Relaxed surfaces of CsN30Y30 (C2/m)

Miller indices refer to the conventional cell with roughly a = 10.9 Å, b = 4.9 Å, c = 35.2 Å, beta = 103.3°. A slab's termination, or an adsorbate's site, needn't be the most stable one. Unless it was free, the lattice is the bulk crystal's, which may come from another functional.

A (20-3) slab (4 Cs, 120 N and 120 Y atoms), relaxed in r2SCAN+rVV10 with the first 86 atoms held:
244
Lattice="9.7233 0 0 -2.4308 35.5612 0 0 0 27.0462" pbc="T T F"
Y 2.431 4.524 11.532
Y 7.292 4.524 11.532
N 0 16.991 11.79
Y 2.431 17 11.786
N 4.862 16.991 11.79
Y 7.292 17 11.786
N 2.431 6.865 12.015
N 7.292 6.865 12.015
Y 0 7.003 12.026
Y 4.862 7.003 12.026
N 0 29.45 12.047
N 4.862 29.45 12.047
Y 2.431 29.422 12.065
Y 7.292 29.422 12.065
Y 0 19.376 12.324
N 2.431 19.38 12.324
Y 4.862 19.376 12.324
N 7.292 19.38 12.324
N 0 9.27 12.576
N 4.862 9.27 12.576
Y 2.431 9.352 12.572
Y 7.292 9.352 12.572
Y 0 31.795 12.61
N 2.431 31.83 12.609
Y 4.862 31.795 12.61
N 7.292 31.83 12.609
N 0 21.771 12.858
Y 2.431 21.752 12.862
N 4.862 21.771 12.858
Y 7.292 21.752 12.862
Y 0 11.726 13.111
N 2.431 11.673 13.116
Y 4.862 11.726 13.111
N 7.292 11.673 13.116
N 0 34.041 13.174
Y 2.431 34.05 13.177
N 4.862 34.041 13.174
Y 7.292 34.05 13.177
Y 0 24.127 13.401
Y 4.862 24.127 13.401
N 2.431 24.163 13.394
N 7.292 24.163 13.394
Cs 2.431 1.335 13.523
Cs 7.292 1.335 13.523
Y 2.431 14.105 13.645
Y 7.292 14.105 13.645
N 0 14.069 13.653
N 4.862 14.069 13.653
Y 0 4.182 13.869
N 2.431 4.191 13.873
Y 4.862 4.182 13.869
N 7.292 4.191 13.873
Y 2.431 26.506 13.935
Y 7.292 26.506 13.935
N 0 26.559 13.93
N 4.862 26.559 13.93
Y 0 16.48 14.184
N 2.431 16.461 14.188
Y 4.862 16.48 14.184
N 7.292 16.461 14.188
N 0 6.402 14.437
Y 2.431 6.437 14.436
N 4.862 6.402 14.437
Y 7.292 6.437 14.436
Y 0 28.88 14.475
Y 4.862 28.88 14.475
N 2.431 28.962 14.47
N 7.292 28.962 14.47
N 0 18.852 14.723
Y 2.431 18.856 14.722
N 4.862 18.852 14.723
Y 7.292 18.856 14.722
Y 0 8.81 14.982
N 2.431 8.782 14.999
Y 4.862 8.81 14.982
N 7.292 8.782 14.999
Y 2.431 31.229 15.02
Y 7.292 31.229 15.02
N 0 31.367 15.031
N 4.862 31.367 15.031
Y 0 21.232 15.261
N 2.431 21.241 15.256
Y 4.862 21.232 15.261
N 7.292 21.241 15.256
Y 0 33.708 15.514
Y 4.862 33.708 15.514
Cs 7.293 35.353 7.355
Y 0 13.035 8.374
N 2.431 13.038 8.446
Y 4.862 13.036 8.374
N 7.293 13.038 8.446
Y 2.471 2.82 8.513
Y 7.252 2.82 8.513
N 0 2.746 8.552
N 4.862 2.841 8.61
Y 0 25.499 8.653
N 2.431 25.521 8.724
Y 4.861 25.499 8.653
N 7.293 25.52 8.724
N 0 15.176 8.997
Y 2.431 15.222 8.97
N 4.862 15.176 8.997
Y 7.293 15.222 8.97
Y 0 4.998 9.206
N 2.424 4.999 9.233
Y 4.862 5.03 9.231
N 7.299 4.999 9.233
Y 2.431 27.685 9.247
Y 7.292 27.684 9.247
N 0 27.66 9.27
N 4.861 27.66 9.27
Y 0 17.552 9.483
N 2.431 17.557 9.527
Y 4.862 17.552 9.483
N 7.293 17.557 9.527
Y 2.427 7.41 9.716
Y 7.296 7.41 9.716
N 0 7.401 9.766
N 4.862 7.424 9.766
Y 0.002 30.018 9.761
Y 4.86 30.018 9.761
N 2.431 30.075 9.816
N 7.292 30.069 9.819
N 0 19.884 10.042
Y 2.431 19.901 10.002
N 4.862 19.884 10.042
Y 7.292 19.901 10.002
Y 0 9.749 10.235
Y 4.862 9.749 10.235
N 2.428 9.709 10.303
N 7.296 9.709 10.303
N -0.003 32.42 10.3
Y 2.431 32.387 10.263
N 4.864 32.42 10.3
Y 7.292 32.367 10.292
N 2.429 1.657 10.396
N 7.294 1.657 10.396
Y 4.862 1.729 10.531
N 0 12.174 10.536
N 4.862 12.178 10.536
Y 0 22.199 10.544
Y 4.862 22.199 10.544
Y 0 1.816 10.58
Y 2.431 12.164 10.553
Y 7.293 12.164 10.553
N 2.431 22.196 10.596
N 7.292 22.196 10.596
Y 2.431 24.611 10.836
Y 7.292 24.61 10.836
N 0 24.655 10.804
N 4.862 24.655 10.804
Y 0.005 34.752 10.867
Y 4.857 34.752 10.867
N 7.292 34.814 10.914
N 2.431 34.822 10.973
Y 0 14.622 11.31
N 2.431 14.622 11.296
Y 4.862 14.621 11.31
N 7.293 14.622 11.296
N 0 4.323 11.469
N 4.862 4.402 11.489
Y 0 27.054 11.586
N 2.431 27.09 11.575
Y 4.862 27.054 11.586
N 7.292 27.09 11.576
N 0 11.142 15.47
N 4.862 11.142 15.471
Y 2.431 11.178 15.46
Y 7.292 11.178 15.46
N 2.431 33.83 15.558
N 7.292 33.909 15.577
N 0 23.61 15.75
Y 2.431 23.611 15.736
N 4.862 23.61 15.75
Y 7.292 23.61 15.736
N 0 3.418 16.132
N 4.862 3.41 16.073
Y 2.436 3.48 16.18
Y 7.287 3.48 16.18
Y 0 13.622 16.211
N 2.431 13.577 16.243
Y 4.862 13.621 16.21
N 7.292 13.577 16.243
Y 0 0.855 16.466
Y 4.862 0.941 16.516
N 0 16.036 16.45
Y 2.431 16.033 16.502
N 4.862 16.036 16.45
Y 7.292 16.033 16.502
Y 0 26.068 16.493
N 2.431 26.054 16.51
Y 4.862 26.068 16.493
N 7.292 26.058 16.51
N 2.429 1.014 16.651
N 7.294 1.014 16.651
N 2.428 5.812 16.746
N 7.295 5.812 16.746
N -0.003 28.523 16.744
N 4.865 28.523 16.744
Y 4.862 5.845 16.784
Y 0 5.865 16.754
Y 2.431 28.483 16.811
Y 7.292 28.483 16.811
Y 0 18.331 17.044
N 2.431 18.348 17.004
Y 4.862 18.331 17.044
N 7.292 18.348 17.004
N 0 8.163 17.227
N 4.862 8.157 17.23
Y 2.433 8.214 17.285
Y 7.291 8.214 17.285
Y -0.003 30.822 17.33
N 2.431 30.808 17.281
Y 4.865 30.822 17.33
N 7.292 30.831 17.28
N 0 20.675 17.519
N 4.862 20.675 17.519
Y 2.431 20.68 17.563
Y 7.292 20.68 17.563
Y 0 10.548 17.799
Y 4.862 10.547 17.799
N 2.431 10.572 17.777
N 7.292 10.572 17.777
N -0.007 33.233 17.813
Y 2.431 33.202 17.815
N 4.869 33.233 17.813
Y 7.292 33.234 17.841
N 2.431 23.056 18.05
N 7.292 23.056 18.049
Y 0 23.01 18.076
Y 4.862 23.01 18.076
N 0 12.712 18.322
N 4.862 12.711 18.322
Y 2.431 12.733 18.394
Y 7.292 12.733 18.394
N 2.431 35.391 18.436
Y 0.04 35.412 18.533
Y 4.821 35.412 18.533
N 7.292 35.486 18.494
N 0 25.194 18.6
N 4.862 25.194 18.6
Y 2.431 25.196 18.672
Y 7.293 25.197 18.673
Cs 0 2.879 19.691

A (20-3) slab (2 Cs, 60 N and 60 Y atoms), relaxed in r2SCAN+rVV10 with the first 47 atoms held:
122
Lattice="4.8616 0 0 -2.4308 35.5612 0 0 0 26.8298" pbc="T T F"
N 0 15.937 11.386
Y 2.431 15.957 11.378
N 2.431 5.615 11.623
Y 0 5.86 11.662
N 0 28.404 11.657
Y 2.431 28.361 11.675
Y 0 18.335 11.915
N 2.431 18.326 11.919
N 0 8.201 12.145
Y 2.431 8.339 12.155
Y 0 30.757 12.194
N 2.431 30.786 12.177
N 0 20.716 12.453
Y 2.431 20.711 12.454
N 2.431 10.606 12.705
Y 0 10.687 12.701
Y 2.431 33.13 12.739
N 0 33.165 12.739
Y 0 23.088 12.992
N 2.431 23.106 12.987
N 0 13.008 13.246
Y 2.431 13.062 13.24
Y 0 35.385 13.307
N 2.431 35.376 13.303
N 0 25.498 13.523
Y 2.431 25.462 13.531
Cs 0 2.671 13.653
Y 0 15.441 13.775
N 2.431 15.405 13.782
N 0 5.526 14.002
Y 2.431 5.517 13.999
Y 0 27.841 14.065
N 2.431 27.895 14.059
N 0 17.796 14.318
Y 2.431 17.815 14.313
N 2.431 7.737 14.566
Y 0 7.773 14.566
Y 2.431 30.216 14.604
N 0 30.297 14.6
Y 0 20.191 14.852
N 2.431 20.187 14.852
N 0 10.117 15.128
Y 2.431 10.146 15.111
Y 0 32.564 15.15
N 2.431 32.702 15.161
N 0 22.577 15.386
Y 2.431 22.568 15.39
Cs 2.431 1.239 7.242
Y 0 24.451 8.251
N 2.431 24.462 8.322
Y 2.431 14.35 8.474
N 0 14.358 8.55
Y 0 4.133 8.652
N 2.431 4.101 8.721
Y 2.431 26.637 8.843
N 0 26.602 8.873
Y 0 16.545 9.069
N 2.431 16.495 9.095
Y 2.431 6.325 9.35
N 0 6.33 9.365
Y 0 28.962 9.365
N 2.431 28.993 9.406
N 0 18.881 9.648
Y 2.431 18.883 9.605
Y 0 8.735 9.843
N 2.431 8.731 9.9
N 0 31.348 9.934
Y 2.431 31.318 9.879
Y 0 21.17 10.138
N 2.431 21.147 10.189
N 0 11.037 10.429
Y 2.431 11.077 10.361
N 0 23.609 10.412
Y 2.431 23.572 10.438
Y 0 33.688 10.407
N 2.431 33.741 10.43
N 0 2.99 10.538
N 2.431 13.503 10.639
Y 2.431 3.131 10.72
Y 0 13.497 10.665
Y 0 0.517 10.975
N 2.431 0.584 11.061
Y 0 26.007 11.185
N 2.431 26.032 11.175
Y 0 12.508 15.588
N 2.431 12.476 15.596
Y 2.431 35.125 15.633
N 0 35.246 15.679
Y 0 25.024 16.104
N 2.431 25.006 16.129
N 2.431 4.743 16.2
Y 0 4.809 16.313
Y 2.431 14.946 16.333
N 0 27.47 16.333
N 0 14.901 16.364
Y 2.431 27.445 16.394
Y 0 17.35 16.63
N 2.431 17.365 16.58
Y 2.431 2.234 16.651
N 0 2.29 16.749
N 0 7.143 16.868
Y 2.431 7.174 16.905
Y 0 29.758 16.95
N 2.431 29.773 16.887
N 0 19.634 17.12
Y 2.431 19.637 17.162
Y 0 9.539 17.412
N 2.431 9.491 17.356
N 0 32.14 17.394
Y 2.431 32.178 17.445
Y 0 21.973 17.701
N 2.431 22.02 17.673
N 0 11.902 17.905
Y 2.431 11.874 17.929
Y 0 34.556 17.945
N 2.431 34.558 17.927
N 0 24.158 18.22
Y 2.431 24.168 18.295
N 2.431 14.041 18.447
Y 0 14.06 18.52
N 2.431 1.166 18.583
Y 0 1.191 18.673

A (20-3) slab (2 Cs, 60 N and 60 Y atoms), relaxed in r2SCAN+rVV10 with the first 46 atoms held:
122
Lattice="4.8616 0 0 -2.4308 35.5612 0 0 0 27.1124" pbc="T T F"
N 0 2.238 11.606
Y 0 17.293 11.66
N 2.431 17.272 11.668
N 0 6.95 11.906
Y 2.431 7.195 11.945
N 2.431 29.74 11.94
Y 0 29.696 11.957
N 0 19.661 12.202
Y 2.431 19.67 12.198
N 2.431 9.536 12.427
Y 0 9.674 12.438
N 0 32.121 12.459
Y 2.431 32.093 12.477
Y 0 22.047 12.736
N 2.431 22.051 12.736
N 0 11.941 12.988
Y 2.431 12.023 12.984
Y 0 34.466 13.022
N 2.431 34.501 13.022
N 0 24.442 13.27
Y 2.431 24.423 13.275
N 2.431 14.343 13.529
Y 0 14.397 13.523
Y 0 1.16 13.589
N 2.431 1.151 13.586
Y 0 26.798 13.813
N 2.431 26.834 13.806
Cs 2.431 4.006 13.935
N 0 16.74 14.065
Y 2.431 16.776 14.057
Y 0 6.853 14.281
N 2.431 6.862 14.285
N 0 29.23 14.342
Y 2.431 29.176 14.347
N 2.431 19.132 14.6
Y 0 19.151 14.596
N 0 9.073 14.849
Y 2.431 9.108 14.849
Y 0 31.551 14.887
N 2.431 31.632 14.883
N 0 21.523 15.135
Y 2.431 21.527 15.134
Y 0 11.481 15.394
N 2.431 11.453 15.411
Y 2.431 33.899 15.433
N 0 34.037 15.443
Cs 0 2.747 7.342
N 0 13.322 8.326
Y 2.431 13.316 8.256
Y 2.431 25.787 8.53
N 0 25.806 8.599
Y 0 15.505 8.848
Y 2.431 5.493 8.928
N 2.431 15.46 8.875
N 0 5.462 8.961
Y 0 27.969 9.129
N 2.431 27.952 9.155
N 0 17.842 9.403
Y 2.431 17.836 9.36
Y 0 7.682 9.607
N 2.431 7.691 9.639
Y 2.431 30.285 9.649
N 0 30.354 9.687
Y 0 20.188 9.876
N 2.431 20.171 9.917
Y 2.431 10.009 10.127
N 0 9.999 10.199
Y 0 32.65 10.164
N 2.431 32.733 10.221
Y 0 12.45 10.429
N 2.431 12.464 10.422
Y 2.431 22.487 10.419
N 0 22.482 10.47
Y 0 24.898 10.712
N 2.431 24.941 10.677
Y 2.431 34.992 10.683
N 0 35.145 10.728
N 2.431 4.46 10.86
Y 0 4.562 11.021
N 0 14.906 11.179
Y 2.431 14.908 11.188
Y 2.431 1.951 11.331
Y 2.431 27.337 11.47
N 0 27.37 11.451
Y 0 23.9 15.613
N 2.431 23.895 15.623
Y 2.431 0.919 15.926
N 0 1.07 15.988
Y 2.431 13.903 16.123
N 0 13.85 16.161
N 2.431 16.318 16.33
Y 0 16.323 16.382
N 0 26.339 16.384
Y 2.431 26.357 16.368
N 0 6.056 16.465
Y 2.431 6.114 16.584
N 2.431 28.804 16.614
Y 0 28.776 16.674
N 0 18.632 16.879
Y 2.431 18.62 16.92
Y 0 3.525 16.956
N 2.431 3.582 17.039
N 2.431 8.406 17.143
Y 0 8.467 17.175
N 0 31.106 17.168
Y 2.431 31.09 17.231
Y 0 20.968 17.438
N 2.431 20.962 17.393
N 0 10.823 17.665
Y 2.431 10.809 17.703
Y 0 33.511 17.724
N 2.431 33.476 17.672
N 0 23.343 17.925
Y 2.431 23.298 17.952
Y 0 0.32 18.238
N 2.431 0.324 18.22
N 2.431 12.976 18.24
Y 0 13.001 18.308
Y 0 25.485 18.547
N 2.431 25.481 18.474
N 0 2.487 18.896
Y 2.431 2.507 18.98

A (11-2) slab (3 Cs, 90 N and 90 Y atoms), relaxed in r2SCAN+rVV10:
183
Lattice="6.0112 0 0 -0.9059 34.9666 0 0 0 29.5957" pbc="T T F"
Y 3.395 31.116 8.193
Y -0.581 27.072 8.517
N 4.428 29.232 8.504
N 0.374 24.813 8.641
Y 1.379 22.547 8.655
Cs 1.276 33.957 8.706
Y 3.352 18.073 8.814
N 2.344 20.332 8.796
Y 5.319 13.607 8.969
N 4.323 15.836 8.954
Y 1.267 9.137 9.124
N 0.289 11.332 9.11
N 4.755 32.431 9.232
Y 3.204 4.64 9.307
N 2.254 6.808 9.274
N 4.196 2.216 9.469
Y 5.22 0.13 9.617
Y 2.168 25.609 9.636
N 1.11 27.885 9.624
Y 0.108 30.262 9.587
N 3.107 23.383 9.734
Y 4.146 21.135 9.797
N 5.086 18.892 9.888
N 1.048 14.406 10.041
Y 0.108 16.667 9.954
Y 2.075 12.195 10.107
N 3.016 9.917 10.191
N 2.239 30.954 10.154
N 4.967 5.429 10.345
Y 4.035 7.711 10.256
Y -0.024 3.229 10.399
Y 3.148 28.758 10.417
Y 5.182 24.307 10.513
N 4.256 26.607 10.469
N 0.903 1.097 10.553
N 0.22 22.118 10.606
Y 1.151 19.839 10.683
Y 3.124 15.367 10.841
N 2.195 17.634 10.761
N 4.166 13.148 10.915
Y 5.092 10.892 10.995
N 0.121 8.655 11.073
Y 1.043 6.416 11.155
Y 2.965 1.841 11.335
N 2.099 4.158 11.268
Y 3.778 32.146 11.336
N 5.135 29.994 11.632
N 3.418 34.57 11.603
Y 0.211 27.447 11.699
N 1.23 25.311 11.754
N 3.224 20.819 11.908
Y 2.216 23.025 11.856
Y 4.193 18.56 12.016
N 5.2 16.336 12.063
N 1.161 11.853 12.216
Y 0.155 14.091 12.172
Y 2.127 9.621 12.326
N 3.134 7.373 12.371
Y 4.09 5.142 12.477
N 5.137 2.91 12.552
Y 0.053 0.791 12.658
N 2.214 28.458 12.693
Y 1.178 30.523 12.675
Y 3.233 26.181 12.803
Y 5.213 21.723 12.949
N 4.217 23.98 12.867
N 0.188 19.502 13.023
Y 1.178 17.257 13.106
N 2.162 15.019 13.177
N 4.136 10.534 13.33
Y 3.151 12.788 13.26
Y 5.123 8.321 13.409
N 0.104 6.043 13.49
N 2.737 31.861 13.522
Y 1.09 3.884 13.566
N 2.108 1.43 13.668
Y 4.215 29.378 13.741
N 5.174 27.166 13.832
Y 2.38 34.264 13.791
Y 0.196 24.863 13.894
Y 2.177 20.409 14.049
N 1.181 22.671 14.003
Y 4.153 15.943 14.204
N 3.16 18.186 14.158
N 5.133 13.702 14.311
Y 0.116 11.474 14.359
Y 2.096 7.018 14.516
N 1.096 9.222 14.464
N 3.065 4.757 14.624
Y 4.076 2.565 14.667
N 5.032 0.468 14.804
N 0.3 30.137 14.792
Cs -0.793 32.786 14.798
Y 1.256 28.04 14.929
N 2.266 25.849 14.972
N 4.236 21.383 15.131
Y 3.236 23.588 15.08
Y 5.216 19.131 15.237
N 0.198 16.903 15.285
N 2.172 12.42 15.438
Y 1.179 14.662 15.391
Y 3.155 10.196 15.547
N 4.151 7.935 15.593
Y 5.136 5.742 15.701
N 0.157 3.439 15.764
Y 2.046 31.308 15.804
Y 1.117 1.228 15.855
N 3.224 29.175 15.928
Y 4.242 26.721 16.03
N 5.227 24.562 16.105
N 1.689 33.71 16.074
Y 0.209 22.284 16.186
Y 2.181 17.818 16.336
N 1.196 20.071 16.265
N 3.17 15.586 16.419
Y 4.154 13.349 16.49
Y 0.119 8.882 16.647
N 5.144 11.103 16.573
N 1.115 6.626 16.729
Y 2.099 4.424 16.793
Y 4.153 0.083 16.921
N 3.117 2.147 16.903
Y -0.732 29.814 16.938
N 0.195 27.695 17.043
Y 1.242 25.463 17.119
N 2.198 23.232 17.225
Y 3.204 20.984 17.27
Y 5.176 16.514 17.424
N 4.17 18.752 17.38
N 0.131 14.269 17.533
Y 1.138 12.045 17.579
Y 3.116 7.58 17.739
N 2.108 9.787 17.688
N 4.102 5.295 17.841
Y 5.121 3.158 17.897
N 0.197 0.611 17.964
N 1.008 31.002 17.992
N 3.232 26.447 18.328
Y 2.367 28.765 18.261
Y 0.647 33.425 18.259
Y 4.288 24.19 18.44
N 5.211 21.95 18.523
Y 0.239 19.713 18.601
N 1.165 17.458 18.68
N 3.136 12.972 18.834
Y 2.208 15.239 18.755
Y 4.181 10.767 18.913
N 5.112 8.487 18.99
N 4.429 29.509 19.043
N 1.075 3.999 19.127
Y 0.15 6.298 19.083
Y 2.183 1.847 19.178
Y -0.655 27.376 19.196
Y 1.297 22.894 19.339
N 0.365 25.176 19.251
N 2.316 20.689 19.404
N 2.187 34.618 19.442
Y 3.257 18.411 19.489
Y 5.224 13.938 19.642
N 4.283 16.199 19.555
N 0.245 11.713 19.708
Y 1.186 9.47 19.799
N 2.224 7.223 19.861
Y 5.224 0.343 20.008
N 4.221 2.72 19.971
Y 3.163 4.996 19.96
Y 0.112 30.475 19.978
N 1.136 28.389 20.126
N 3.077 23.797 20.322
Y 2.127 25.965 20.289
N -0.329 33.141 20.364
N 5.043 19.273 20.486
Y 4.065 21.468 20.471
N 1.009 14.769 20.642
Y 0.013 16.998 20.627
N 2.988 10.274 20.799
Y 1.979 12.532 20.782
Y 3.952 8.058 20.941
Cs 3.15 31.615 20.889
N 4.958 5.793 20.954
N 0.904 1.373 21.092
Y 5.913 3.533 21.079
Y 1.031 34.455 21.403
